Relaxed structures from a DFT study of an N dangling bond (backed by two Si) near the interface of nitrided SiO2 on Si(110)

They can include metastable forms and reference structures, such as a clean host or a free molecule. Learned potentials proposed many of the starting structures, and made any amorphous part.

A periodic cell (H3N8O68Si155, charge -1), relaxed in r2SCAN:
234
Lattice="10.8886 0 0 0 11.5491 0 -0.726 -0.4287 31.4864" pbc="T T T"
N 2.368 2.95 0.145
O 5.147 3.305 0.072
Si 1.286 7.882 0.535
Si 2.567 5.894 0.647
Si 1.153 4.109 0.678
Si 7.79 5.474 0.835
Si 7.754 1.762 0.883
Si 6.609 7.503 0.908
Si 2.811 9.564 0.877
Si 6.547 11.329 0.929
Si 7.939 9.435 1.024
Si 1.256 11.304 0.99
Si 6.357 3.599 1.154
Si 2.121 1.829 1.477
Si 10.721 7.517 2.546
Si 9.401 1.722 2.637
Si 0.009 3.548 2.625
Si 9.366 5.51 2.66
Si 3.816 5.72 2.729
Si 5.289 7.536 2.855
Si 9.337 9.406 2.894
Si 3.956 9.471 2.892
Si 10.719 11.304 2.863
Si 5.282 11.382 2.894
Si 3.889 1.714 2.958
Si 5.101 3.737 3.045
Si 8.027 1.793 4.622
Si 8.026 5.632 4.648
Si 1.113 7.546 4.599
Si 1.199 3.667 4.659
Si 2.483 5.648 4.667
Si 2.497 9.452 4.731
Si 2.538 1.742 4.836
Si 6.644 3.721 4.792
Si 6.636 7.517 4.77
Si 7.992 9.435 4.808
Si 1.159 11.393 4.793
Si 6.692 11.397 4.753
Si 9.342 1.79 6.601
Si 10.717 3.707 6.592
Si 3.882 5.625 6.6
Si 9.345 5.621 6.612
Si 10.695 7.55 6.597
Si 3.896 9.47 6.646
Si 3.92 1.768 6.729
Si 5.271 3.708 6.695
Si 5.249 7.542 6.663
Si 9.343 9.463 6.721
Si 5.282 11.394 6.665
Si 10.683 11.398 6.696
Si 7.978 1.785 8.545
Si 1.175 3.702 8.537
Si 2.534 5.628 8.537
Si 1.177 7.557 8.535
Si 2.543 1.779 8.632
Si 6.621 3.716 8.604
Si 7.991 5.634 8.561
Si 6.612 7.55 8.587
Si 2.535 9.486 8.573
Si 7.974 9.473 8.629
Si 1.171 11.409 8.605
Si 6.619 11.402 8.607
Si -0.187 -0.136 10.525
Si 5.254 -0.139 10.543
Si 9.342 1.787 10.478
Si -0.179 3.711 10.467
Si 5.252 3.717 10.512
Si 3.884 5.638 10.474
Si 9.347 5.641 10.498
Si -0.177 7.567 10.487
Si 5.247 7.562 10.502
Si 3.888 9.488 10.504
Si 9.342 9.487 10.546
Si 3.895 1.787 10.559
Si 7.971 1.786 12.403
Si 1.171 3.713 12.403
Si 6.62 3.716 12.416
Si 2.53 5.65 12.401
Si 7.973 5.655 12.431
Si 1.168 7.577 12.431
Si 6.61 7.579 12.424
Si 2.54 9.501 12.439
Si 1.171 -0.128 12.452
Si 6.612 -0.13 12.483
Si 2.541 1.785 12.491
Si 7.98 9.495 12.48
Si 9.298 1.774 14.341
Si -0.255 3.713 14.274
Si 5.24 3.707 14.314
Si 3.927 5.654 14.297
Si -0.201 -0.123 14.365
Si 3.892 1.776 14.441
Si 9.322 5.66 14.371
Si -0.195 7.586 14.372
Si 5.27 7.6 14.355
Si 3.921 9.534 14.356
Si 9.337 9.511 14.418
Si 5.305 -0.124 14.47
Si 1.121 3.734 16.142
Si 2.506 5.624 16.149
Si 6.596 3.696 16.207
Si 1.28 7.611 16.214
Si 6.687 7.631 16.246
Si 1.086 -0.129 16.333
Si 2.433 1.814 16.32
Si 7.959 1.79 16.291
Si 7.928 5.644 16.292
Si 2.552 9.572 16.258
Si 8.082 9.517 16.427
Si 6.619 -0.165 16.487
Si 3.929 5.647 17.971
Si 5.216 7.579 18.027
Si 5.239 3.729 18.096
Si -0.157 3.782 18.076
Si 9.436 5.715 18.078
Si 0.01 7.515 18.148
Si 9.329 1.88 18.193
Si -0.251 -0.06 18.32
Si 3.753 1.797 18.257
Si 3.786 9.396 18.254
Si 5.088 -0.092 18.372
Si 9.484 9.389 18.391
O 0.95 3.967 19.305
O 6.337 4.04 19.326
H 8.461 1.952 19.404
O 3.197 5.827 19.44
O 5.902 7.505 19.521
O 2.75 8.923 19.471
O 0.726 0.239 19.614
O 9.05 5.961 19.693
N 0.651 7.106 19.77
O 8.624 9.052 19.769
O 5.615 0.395 19.919
N 3.162 1.441 19.922
Si 1.663 1.052 20.643
Si 1.846 8.083 20.551
Si 10.272 6.355 20.73
Si 4.611 1.303 20.872
Si 1.036 3.914 20.929
Si 6.003 4.064 20.92
Si 3.434 5.684 21.039
O 4.971 2.857 21.134
Si 5.895 7.157 21.094
O 0.886 2.34 21.293
N 5.178 5.561 21.346
Si 8.534 8.481 21.293
O 1.099 9.241 21.42
O 2.499 4.423 21.456
O 7.413 7.343 21.54
N -0.244 4.889 21.58
O 7.342 3.605 21.726
N 2.811 7.163 21.704
O 9.826 7.583 21.706
O 2.028 0.102 21.888
O 5.129 8.298 21.963
O 8.279 9.786 22.195
O 8.219 0.937 22.325
O 4.648 0.702 22.368
Si 1.703 10.229 22.544
Si 7.809 2.459 22.805
Si 3.775 8.102 22.831
O 3.048 9.519 23.113
Si 8.024 11.06 23.137
Si 10.004 4.535 23.157
O 9.192 3.119 23.368
O 8.965 5.675 23.642
Si 5.506 0.809 23.742
O 0.652 10.491 23.707
O 6.488 2.15 23.758
O 6.521 11.085 23.756
O 0.49 4.54 24.029
O 4.177 7.481 24.28
O 9.042 10.918 24.372
O 6.719 6.83 24.541
Si -0.353 10.692 24.93
O 4.438 0.764 24.968
Si 8.155 6.185 24.958
Si 5.307 6.945 25.327
Si 0.92 5.263 25.405
O 0.782 6.898 25.371
O 9.035 7.357 25.637
O 0.019 0.478 25.767
O 2.376 4.71 25.839
O 4.862 5.467 25.789
H 7.91 5.069 25.876
O -0.231 9.368 25.856
Si -0.385 7.782 26.14
O 4.896 10.163 26.314
Si 4.101 0.001 26.368
O -0.257 4.83 26.423
Si 3.774 4.707 26.687
O 5.507 7.777 26.714
O 2.556 11.174 26.737
O 4.407 3.268 27.06
Si -0.47 0.896 27.258
O 8.929 0.251 27.387
Si 5.576 9.227 27.433
O -0.452 2.483 27.489
O 4.662 0.832 27.629
O 7.104 9.742 27.611
O -0.292 7.499 27.73
Si -0.263 4.051 27.822
O 3.521 5.426 28.107
Si 1.849 10.846 28.184
O 0.568 0.261 28.328
Si 4.576 2.274 28.343
Si 8.141 10.748 28.337
O 1.392 9.31 28.373
O 1.136 4.371 28.563
O 9.383 4.633 28.677
O 4.774 9.275 28.864
Si 0.653 7.984 28.954
O 9.277 9.827 29.021
O 5.93 2.358 29.23
Si 2.285 5.374 29.15
O 1.787 6.889 29.235
O 3.289 2.533 29.304
O 7.32 0.083 29.408
O 2.914 11.104 29.377
O 8.443 2.482 29.705
Si 7.142 1.576 30.021
Si 8.903 3.985 30.079
Si 3.956 10.058 30.057
N -0.156 8.098 30.476
Si 9.629 9.416 30.543
N 2.723 4.848 30.704
Si 3.021 3.133 30.809
O 7.776 4.871 30.815
O -0.694 3.868 31.009
O 3.1 9.074 31.029
O 4.95 10.911 31
H 4.975 7.164 31.214
O 8.247 8.98 31.229
O -0.581 10.72 31.241

A periodic cell (H3N8O68Si155, charge -1), relaxed in r2SCAN:
234
Lattice="10.8886 0 0 0 11.5491 0 -0.726 -0.4287 31.4864" pbc="T T T"
N 3.83 2.259 0.099
Si 1.334 7.774 0.54
Si 2.528 5.635 0.678
Si 7.714 1.806 0.857
Si 6.701 7.522 0.941
Si 2.808 9.544 0.874
Si 1.307 11.405 0.922
Si 6.522 11.367 0.927
Si 2.501 1.921 1.016
Si 8.006 5.553 0.969
Si 1.11 3.814 1.052
Si 6.51 3.771 1.097
Si 7.968 9.495 1.052
Si 10.798 7.637 2.609
Si 9.315 1.795 2.675
Si 3.822 5.713 2.725
Si 9.393 5.729 2.836
Si 5.298 7.543 2.842
Si 10.766 11.456 2.831
Si 5.085 3.727 2.913
Si 10.629 3.748 2.903
Si 3.961 9.481 2.889
Si 9.39 9.53 2.901
Si 5.197 11.447 2.872
Si 3.758 1.774 2.992
Si 7.971 1.82 4.654
Si 6.595 3.756 4.725
Si 2.489 5.676 4.678
Si 7.98 5.685 4.74
Si 1.146 7.6 4.654
Si 2.515 9.505 4.746
Si 6.621 11.447 4.743
Si 1.149 3.727 4.784
Si 6.622 7.588 4.774
Si 7.982 9.514 4.791
Si 1.149 11.434 4.806
Si 2.49 1.797 4.917
Si 9.311 1.819 6.62
Si 3.871 5.663 6.614
Si 10.677 7.593 6.616
Si 5.259 3.748 6.672
Si 10.677 3.743 6.689
Si 9.32 5.665 6.678
Si 5.235 7.588 6.672
Si 3.879 9.516 6.67
Si 9.311 9.509 6.722
Si 5.255 11.435 6.683
Si 10.663 11.432 6.701
Si 3.902 1.817 6.766
Si 1.153 -0.107 8.613
Si 6.598 -0.116 8.622
Si 7.958 1.813 8.566
Si 1.158 3.736 8.599
Si 6.601 3.744 8.597
Si 2.516 5.664 8.553
Si 7.963 5.669 8.608
Si 1.152 7.588 8.555
Si 6.588 7.584 8.604
Si 2.511 9.516 8.589
Si 7.952 9.506 8.64
Si 2.524 1.813 8.666
Si -0.205 -0.113 10.535
Si 9.322 1.809 10.497
Si -0.202 3.735 10.513
Si 5.233 3.741 10.512
Si 3.865 5.663 10.488
Si 9.325 5.665 10.535
Si -0.199 7.591 10.508
Si 5.223 7.589 10.517
Si 3.864 9.513 10.52
Si 5.233 -0.117 10.558
Si 3.877 1.811 10.585
Si 9.321 9.511 10.558
Si 7.95 1.802 12.418
Si 1.153 3.728 12.434
Si 6.599 3.731 12.421
Si 2.51 5.665 12.415
Si 1.149 7.592 12.447
Si 6.589 7.597 12.434
Si 1.151 -0.112 12.463
Si 6.593 -0.116 12.494
Si 2.522 1.8 12.51
Si 7.949 5.672 12.457
Si 2.518 9.518 12.453
Si 7.961 9.512 12.491
Si -0.278 3.724 14.296
Si 5.22 3.715 14.319
Si 3.909 5.663 14.308
Si -0.221 -0.113 14.374
Si 9.279 1.783 14.354
Si 9.301 5.67 14.392
Si -0.214 7.595 14.386
Si 5.249 7.61 14.361
Si 3.902 9.544 14.366
Si 9.32 9.52 14.425
Si 5.286 -0.116 14.477
Si 3.874 1.783 14.454
Si 1.1 3.739 16.156
Si 6.575 3.701 16.212
Si 2.487 5.628 16.157
Si 1.263 7.615 16.224
Si 6.672 7.637 16.243
Si 1.066 -0.128 16.34
Si 2.407 1.817 16.323
Si 7.94 1.798 16.302
Si 7.906 5.648 16.308
Si 2.536 9.575 16.266
Si 8.067 9.52 16.432
Si 6.606 -0.161 16.485
Si 3.913 5.646 17.975
Si 5.206 7.573 18.022
Si 5.216 3.723 18.099
Si -0.174 3.783 18.088
Si 9.416 5.712 18.09
Si 9.31 1.882 18.204
Si -0.006 7.509 18.156
Si -0.274 -0.061 18.325
Si 3.729 1.792 18.251
Si 3.779 9.393 18.254
Si 5.073 -0.089 18.357
Si 9.47 9.383 18.394
O 0.934 3.977 19.311
O 6.315 4.025 19.329
H 8.443 1.953 19.415
O 3.186 5.83 19.443
O 5.919 7.474 19.5
O 2.738 8.913 19.46
O 0.704 0.24 19.615
O 9.041 5.95 19.707
N 0.639 7.095 19.773
O 8.608 9.034 19.765
O 5.613 0.414 19.889
N 3.142 1.425 19.913
Si 1.835 8.078 20.546
Si 1.642 1.053 20.644
Si 10.264 6.345 20.743
Si 4.597 1.297 20.853
Si 1.025 3.917 20.937
Si 5.981 4.05 20.924
Si 3.424 5.686 21.043
O 4.935 2.853 21.133
Si 5.893 7.146 21.078
O 0.871 2.343 21.288
N 5.168 5.556 21.344
Si 8.525 8.467 21.292
O 1.085 9.246 21.394
O 2.489 4.426 21.459
O 7.407 7.326 21.538
N -0.253 4.883 21.597
O 7.315 3.575 21.726
N 2.804 7.168 21.702
O 9.82 7.578 21.71
O 1.987 0.115 21.9
O 5.122 8.307 21.911
O 8.273 9.774 22.183
O 4.644 0.66 22.327
O 8.217 0.915 22.34
Si 1.684 10.225 22.529
Si 7.783 2.433 22.811
Si 3.78 8.127 22.803
O 3.051 9.543 23.068
Si 8.018 11.033 23.144
Si 9.986 4.513 23.171
O 9.159 3.105 23.374
O 8.956 5.666 23.64
Si 5.481 0.759 23.714
O 6.453 2.109 23.747
O 0.631 10.427 23.698
O 6.508 11.047 23.741
O 0.459 4.489 24.057
O 4.196 7.551 24.259
O 9.029 10.863 24.38
O 6.72 6.843 24.507
O 4.378 0.669 24.9
Si -0.362 10.63 24.93
Si 8.135 6.172 24.951
Si 5.309 6.969 25.296
Si 0.905 5.196 25.439
O 0.762 6.831 25.396
O 4.815 5.506 25.711
O 9.021 7.32 25.658
O 0.026 0.421 25.752
O 2.377 4.654 25.831
H 7.863 5.047 25.853
O -0.229 9.313 25.865
Si -0.394 7.728 26.162
Si 4.086 -0.085 26.315
O 4.94 10.113 26.293
O -0.257 4.754 26.476
Si 3.805 4.68 26.638
O 5.54 7.74 26.709
O 2.561 11.029 26.704
O 4.582 3.271 26.847
Si -0.457 0.804 27.252
O 8.949 0.148 27.382
Si 5.592 9.184 27.436
O 4.645 0.808 27.522
O -0.481 2.385 27.497
O -0.307 7.441 27.748
O 7.114 9.693 27.651
Si -0.198 3.932 27.855
Si 4.773 2.287 28.134
O 3.556 5.338 28.096
Si 1.87 10.725 28.166
O 0.586 0.143 28.3
O 1.444 9.181 28.405
Si 8.188 10.66 28.366
O 1.263 4.148 28.479
O 9.598 4.559 28.868
O 4.771 9.209 28.851
O 6.168 2.247 28.952
Si 0.668 7.862 28.972
O 9.322 9.711 29.014
O 3.608 2.736 29.129
Si 2.314 5.195 29.146
O 1.727 6.69 29.241
O 2.94 11.041 29.336
O 7.455 -0.001 29.493
O 8.548 2.432 29.78
Si 7.227 1.535 29.976
Si 3.975 10.014 30.046
Si 9.123 3.863 30.25
N -0.13 8.017 30.504
Si 9.671 9.355 30.551
Si 3.551 3.13 30.718
N 2.65 4.653 30.724
O 8.113 4.849 31.036
O 3.115 9.051 31.041
O 5.018 10.829 30.959
O 5.058 3.629 31.139
O -0.496 3.498 31.152
H 5.117 7.123 31.209
O -0.536 10.678 31.205
O 8.279 8.985 31.261

A periodic cell (H3N8O68Si155, charge +1), relaxed in r2SCAN:
234
Lattice="10.8886 0 0 0 11.5491 0 -0.726 -0.4287 31.4864" pbc="T T T"
N 2.461 2.931 0.119
O 5.199 3.357 0.055
Si 1.266 7.888 0.492
Si 2.561 5.876 0.638
Si 1.177 4.015 0.708
Si 7.828 5.473 0.818
Si 7.762 1.764 0.86
Si 6.609 7.494 0.894
Si 2.823 9.567 0.873
Si 6.536 11.342 0.909
Si 7.917 9.436 0.989
Si 1.154 11.283 0.989
Si 2.437 1.636 1.211
Si 6.397 3.612 1.155
Si 10.748 7.56 2.541
Si 9.396 5.564 2.632
Si 9.354 1.747 2.656
Si 10.812 3.609 2.718
Si 3.804 5.718 2.732
Si 5.288 7.532 2.837
Si 9.315 9.424 2.865
Si 3.946 9.469 2.9
Si 10.682 11.343 2.901
Si 5.29 11.358 2.893
Si 3.928 1.732 2.983
Si 5.126 3.769 3.033
Si 1.113 7.554 4.612
Si 8.017 1.794 4.653
Si 1.181 3.689 4.714
Si 8.064 5.615 4.655
Si 2.487 5.655 4.678
Si 6.653 7.515 4.742
Si 2.503 9.451 4.745
Si 2.506 1.749 4.843
Si 6.646 3.727 4.803
Si 7.992 9.444 4.798
Si 1.154 11.383 4.81
Si 6.682 11.403 4.769
Si 9.336 1.789 6.627
Si 10.707 3.703 6.641
Si 3.882 5.629 6.612
Si 9.35 5.627 6.636
Si 10.695 7.556 6.607
Si 3.906 9.463 6.65
Si 3.924 1.774 6.718
Si 5.271 3.716 6.705
Si 5.27 7.531 6.654
Si 9.334 9.468 6.718
Si 5.278 11.393 6.678
Si 10.678 11.399 6.713
Si 1.175 7.559 8.547
Si 2.542 1.781 8.63
Si 7.972 1.784 8.567
Si 1.18 3.706 8.566
Si 6.619 3.715 8.618
Si 2.534 5.634 8.551
Si 7.987 5.634 8.579
Si 6.612 7.548 8.594
Si 2.543 9.479 8.58
Si 7.969 9.475 8.634
Si 1.18 11.405 8.612
Si 6.616 11.402 8.623
Si -0.185 -0.14 10.532
Si 9.343 1.784 10.493
Si -0.182 3.71 10.489
Si 5.249 3.718 10.524
Si 3.884 5.64 10.487
Si 9.346 5.64 10.513
Si -0.181 7.567 10.499
Si 5.247 7.562 10.512
Si 3.888 9.486 10.517
Si 5.252 -0.141 10.557
Si 3.897 1.786 10.561
Si 9.339 9.486 10.553
Si 7.969 1.783 12.415
Si 1.17 3.71 12.418
Si 6.62 3.712 12.425
Si 2.526 5.648 12.412
Si 7.969 5.652 12.443
Si 1.166 7.575 12.442
Si 6.611 7.577 12.432
Si 2.537 9.498 12.449
Si 1.171 -0.133 12.46
Si 6.612 -0.133 12.495
Si 2.538 1.782 12.492
Si 7.978 9.494 12.488
Si -0.26 3.71 14.286
Si 5.236 3.702 14.32
Si 3.926 5.65 14.305
Si -0.205 -0.126 14.371
Si 3.89 1.77 14.443
Si 9.297 1.77 14.352
Si 9.32 5.657 14.382
Si -0.199 7.582 14.381
Si 5.267 7.596 14.362
Si 3.92 9.529 14.364
Si 9.336 9.508 14.425
Si 5.302 -0.129 14.478
Si 1.118 3.73 16.151
Si 6.594 3.691 16.21
Si 2.502 5.62 16.155
Si 1.278 7.607 16.22
Si 1.084 -0.134 16.337
Si 2.428 1.809 16.32
Si 7.954 1.786 16.298
Si 7.922 5.639 16.299
Si 6.686 7.627 16.25
Si 2.548 9.567 16.262
Si 8.079 9.512 16.433
Si 6.618 -0.17 16.492
Si 3.928 5.644 17.976
Si 5.212 7.576 18.032
Si 5.236 3.725 18.098
Si -0.162 3.778 18.084
Si 9.433 5.71 18.085
Si 9.325 1.876 18.201
Si 0.006 7.51 18.154
Si -0.256 -0.064 18.325
Si 3.753 1.795 18.256
Si 3.783 9.393 18.258
Si 5.083 -0.096 18.375
Si 9.483 9.385 18.398
O 0.947 3.966 19.306
O 6.337 4.038 19.321
H 8.45 1.945 19.406
O 3.192 5.822 19.439
O 5.904 7.506 19.521
O 2.743 8.92 19.467
O 0.727 0.237 19.61
O 9.048 5.955 19.698
N 0.648 7.102 19.772
O 8.622 9.049 19.772
O 5.614 0.393 19.915
N 3.16 1.441 19.916
Si 1.662 1.052 20.64
Si 1.841 8.081 20.552
Si 10.269 6.352 20.735
Si 4.61 1.303 20.867
Si 1.036 3.912 20.932
Si 6.003 4.064 20.917
Si 3.433 5.681 21.039
O 4.973 2.855 21.129
Si 5.896 7.155 21.095
O 0.883 2.338 21.291
N 5.177 5.559 21.344
Si 8.532 8.479 21.297
O 1.096 9.241 21.419
O 2.498 4.422 21.459
O 7.413 7.338 21.541
N -0.243 4.888 21.585
O 7.343 3.607 21.723
N 2.809 7.163 21.703
O 9.825 7.582 21.709
O 2.031 0.103 21.883
O 5.13 8.295 21.965
O 8.274 9.783 22.2
O 8.211 0.937 22.322
O 4.645 0.698 22.362
Si 1.706 10.23 22.537
Si 7.804 2.46 22.801
Si 3.772 8.104 22.825
O 3.048 9.521 23.112
Si 8.017 11.06 23.134
Si 9.998 4.529 23.155
O 9.186 3.117 23.373
O 8.966 5.677 23.644
Si 5.505 0.814 23.731
O 0.659 10.497 23.707
O 6.483 2.155 23.756
O 6.516 11.088 23.764
O 0.479 4.531 24.043
O 4.167 7.483 24.281
O 9.037 10.923 24.372
O 6.72 6.853 24.536
Si 8.153 6.199 24.947
Si -0.356 10.7 24.914
O 4.431 0.776 24.96
Si 5.306 6.954 25.313
Si 0.919 5.279 25.393
O 0.78 6.913 25.353
O 9.032 7.375 25.627
O 0.011 0.486 25.765
O 2.376 4.737 25.847
O 4.879 5.471 25.782
H 7.907 5.093 25.881
O -0.229 9.387 25.863
Si -0.387 7.798 26.113
Si 4.087 0.007 26.343
O 4.849 10.153 26.3
O -0.237 4.861 26.448
O 2.539 -0.342 26.739
Si 3.784 4.72 26.667
O 5.491 7.773 26.718
O 4.408 3.271 27.035
Si -0.484 0.905 27.243
O 8.906 0.278 27.388
Si 5.553 9.23 27.41
O -0.449 2.491 27.491
O 4.665 0.821 27.619
O 7.077 9.76 27.585
O -0.287 7.508 27.711
Si -0.229 4.05 27.82
O 3.547 5.426 28.109
Si 1.83 10.866 28.172
O 0.536 0.26 28.333
Si 4.595 2.273 28.298
Si 8.121 10.752 28.303
O 1.406 9.321 28.385
O 1.173 4.345 28.576
O 9.466 4.637 28.746
Si 0.656 7.989 28.921
O 4.766 9.3 28.863
O 9.258 9.819 28.984
Si 2.296 5.387 29.122
O 5.939 2.358 29.207
O 1.781 6.892 29.24
O 3.324 2.549 29.288
O 7.314 0.059 29.418
O 2.883 11.133 29.387
O 8.447 2.463 29.671
Si 7.142 1.566 29.983
Si 3.944 10.088 30.033
Si 8.935 3.939 30.09
N -0.168 8.099 30.453
Si 9.587 9.39 30.495
N 2.72 4.869 30.702
Si 3.098 3.186 30.762
O 7.828 4.856 30.822
O 3.094 9.105 31.032
O 4.909 10.954 31.006
O 10.167 3.707 31.099
H 4.998 7.111 31.181
O 8.212 8.947 31.19
O -0.644 10.693 31.239

A periodic cell (H3N8O68Si155, charge +4, net moment 1 μB), relaxed in r2SCAN:
234
Lattice="10.8886 0 0 0 11.5491 0 -0.726 -0.4287 31.4864" pbc="T T T"
N 2.463 2.921 0.099
O 5.194 3.315 0.064
Si 1.284 7.874 0.464
Si 2.588 5.863 0.614
Si 1.188 4.012 0.68
Si 7.829 5.463 0.786
Si 7.784 1.749 0.851
Si 6.612 7.483 0.875
Si 2.842 9.556 0.854
Si 6.558 11.333 0.89
Si 7.931 9.415 0.966
Si 1.159 11.265 0.968
Si 6.408 3.597 1.131
Si 2.436 1.623 1.18
Si 10.762 7.539 2.512
Si 9.366 1.738 2.644
Si 9.403 5.549 2.606
Si -0.061 3.596 2.693
Si 3.824 5.703 2.712
Si 5.303 7.513 2.823
Si 9.331 9.412 2.849
Si 3.963 9.454 2.885
Si 5.308 11.339 2.879
Si 10.697 11.326 2.886
Si 3.941 1.713 2.957
Si 5.14 3.742 3.022
Si 8.036 1.769 4.642
Si 8.079 5.592 4.628
Si 1.125 7.538 4.581
Si 1.192 3.672 4.689
Si 2.507 5.624 4.659
Si 6.667 7.499 4.73
Si 2.52 9.426 4.726
Si 2.526 1.722 4.82
Si 6.659 3.711 4.787
Si 8.011 9.419 4.779
Si 1.167 11.367 4.794
Si 6.694 11.389 4.756
Si 9.349 1.77 6.614
Si 10.727 3.673 6.621
Si 3.892 5.616 6.596
Si 9.362 5.608 6.613
Si 5.286 7.508 6.638
Si 10.718 7.522 6.582
Si 3.914 9.447 6.637
Si 3.933 1.761 6.702
Si 5.287 3.691 6.691
Si 9.351 9.452 6.702
Si 5.292 11.366 6.664
Si 10.699 11.371 6.701
Si 2.551 5.606 8.538
Si 1.184 7.544 8.533
Si 2.561 1.753 8.618
Si 7.992 1.756 8.557
Si 1.192 3.691 8.551
Si 6.63 3.699 8.604
Si 8.006 5.606 8.56
Si 6.623 7.533 8.581
Si 7.991 9.444 8.619
Si 2.56 9.452 8.568
Si 1.192 11.389 8.604
Si 6.626 11.387 8.609
Si 9.354 1.77 10.487
Si -0.166 3.684 10.477
Si 5.268 3.691 10.515
Si 3.895 5.625 10.478
Si 9.357 5.625 10.501
Si -0.164 7.54 10.488
Si 5.268 7.534 10.504
Si 3.9 9.469 10.509
Si 9.35 9.473 10.545
Si -0.168 11.383 10.525
Si 5.271 11.379 10.55
Si 3.909 1.772 10.552
Si 7.987 1.758 12.413
Si 1.182 3.699 12.407
Si 6.632 3.698 12.422
Si 2.543 5.624 12.406
Si 7.991 5.623 12.438
Si 1.178 7.562 12.436
Si 6.627 7.561 12.43
Si 2.554 9.474 12.443
Si 1.183 -0.145 12.454
Si 6.625 -0.147 12.49
Si 2.553 1.759 12.486
Si 7.997 9.467 12.483
Si -0.236 3.682 14.285
Si 5.252 3.679 14.32
Si 3.938 5.64 14.305
Si -0.184 -0.149 14.369
Si 3.898 1.761 14.439
Si 9.308 1.761 14.354
Si 9.333 5.648 14.386
Si -0.175 7.557 14.384
Si 5.289 7.572 14.362
Si 3.937 9.519 14.357
Si 9.349 9.499 14.424
Si 5.319 -0.148 14.473
Si 1.123 3.719 16.16
Si 6.609 3.685 16.207
Si 2.523 5.588 16.159
Si 1.289 7.598 16.229
Si 1.086 -0.144 16.341
Si 2.454 1.773 16.331
Si 7.988 1.767 16.314
Si 7.948 5.616 16.305
Si 6.699 7.628 16.255
Si 2.57 9.545 16.254
Si 8.109 9.493 16.438
Si 6.625 -0.165 16.488
Si 3.92 5.641 17.996
Si 5.297 3.721 18.117
Si -0.133 3.752 18.107
Si 9.437 5.704 18.102
Si 5.252 7.563 18.052
Si 9.332 1.863 18.231
Si 0.043 7.478 18.176
Si -0.226 -0.087 18.34
Si 3.742 1.827 18.286
Si 3.769 9.396 18.266
Si 5.128 -0.118 18.393
Si 9.488 9.368 18.412
O 0.962 3.978 19.318
O 6.374 4.072 19.327
H 8.459 1.906 19.437
O 3.211 5.787 19.455
O 5.893 7.535 19.544
O 2.761 8.877 19.457
O 0.765 0.225 19.601
O 9.069 5.926 19.706
N 0.662 7.093 19.786
O 8.64 9.01 19.768
O 5.645 0.413 19.896
N 3.188 1.42 19.91
Si 1.859 8.068 20.581
Si 1.684 1.035 20.656
Si 10.282 6.335 20.764
Si 4.643 1.308 20.881
Si 6.034 4.071 20.938
Si 1.052 3.908 20.957
O 4.981 2.87 21.081
Si 3.453 5.669 21.07
Si 5.905 7.161 21.128
O 0.907 2.325 21.275
Si 8.548 8.472 21.319
N 5.198 5.56 21.35
O 1.12 9.247 21.411
O 2.519 4.406 21.471
O 7.432 7.325 21.535
N -0.231 4.873 21.596
O 7.362 3.585 21.726
N 2.832 7.154 21.713
O 9.845 7.577 21.715
O 2.076 0.086 21.879
O 5.14 8.302 21.983
O 8.285 9.789 22.183
O 8.232 0.927 22.334
O 4.682 0.704 22.359
Si 1.718 10.225 22.556
Si 7.827 2.446 22.824
Si 3.788 8.098 22.86
O 3.051 9.508 23.132
Si 10.016 4.52 23.185
Si 8.033 11.052 23.151
O 9.208 3.106 23.384
O 8.983 5.671 23.646
O 0.649 10.515 23.688
Si 5.526 0.807 23.752
O 6.498 2.15 23.765
O 6.528 11.077 23.765
O 0.513 4.522 24.036
O 4.188 7.464 24.294
O 9.046 10.891 24.385
O 6.746 6.852 24.534
Si -0.341 10.695 24.927
O 4.437 0.765 24.957
Si 8.179 6.202 24.959
O 0.817 6.903 25.335
Si 5.337 6.938 25.326
Si 0.957 5.27 25.391
O 9.069 7.38 25.616
O 0.021 0.485 25.765
O 2.41 4.72 25.837
O 4.915 5.451 25.776
H 7.936 5.099 25.895
O -0.179 9.379 25.859
Si -0.345 7.788 26.103
Si 4.098 -0.007 26.345
O 4.847 10.131 26.289
O -0.207 4.854 26.436
O 2.549 -0.338 26.743
Si 3.817 4.703 26.66
O 5.516 7.76 26.725
O 4.439 3.254 27.027
Si -0.47 0.905 27.246
O 8.918 0.281 27.388
Si 5.566 9.223 27.402
O -0.428 2.49 27.496
O 4.695 0.8 27.617
O 7.083 9.768 27.572
O -0.24 7.486 27.699
Si -0.209 4.05 27.81
O 3.572 5.415 28.099
Si 1.842 10.868 28.175
O 0.542 0.252 28.339
Si 4.618 2.255 28.287
Si 8.136 10.746 28.292
O 1.43 9.319 28.394
O 1.185 4.352 28.582
O 9.478 4.638 28.727
Si 0.692 7.978 28.91
O 4.782 9.296 28.858
O 9.268 9.798 28.967
Si 2.324 5.383 29.11
O 5.954 2.347 29.211
O 3.342 2.533 29.274
O 1.82 6.891 29.261
O 7.343 0.044 29.429
O 2.895 11.137 29.393
O 8.47 2.458 29.678
Si 7.165 1.557 29.964
Si 3.96 10.088 30.019
Si 8.942 3.947 30.067
N -0.15 8.083 30.441
Si 9.596 9.367 30.472
Si 3.112 3.168 30.741
N 2.752 4.855 30.693
O 7.824 4.858 30.797
O 3.121 9.102 31.031
O 4.926 10.95 31
O 10.163 3.742 31.102
H 4.989 7.102 31.172
O 8.228 8.913 31.178
O -0.648 10.67 31.236
